Relaxed surfaces of TiTe2 (P-3m1)

Miller indices refer to the conventional cell with roughly a = 3.8 Å, c = 6.7 Å. A slab's termination, or an adsorbate's site, needn't be the most stable one. Unless it was free, the lattice is the bulk crystal's, which may come from another functional.

A (0001) slab (4 Te and 2 Ti atoms), relaxed in r2SCAN+D4:
6
Lattice="3.7864 0 0 -1.8932 3.2791 0 0 0 24.7837" pbc="T T F"
Te 1.893 1.093 7.308
Ti 0 0 9.018
Te 0 2.186 10.713
Te 1.893 1.093 14.071
Ti 0 0 15.766
Te 0 2.186 17.476
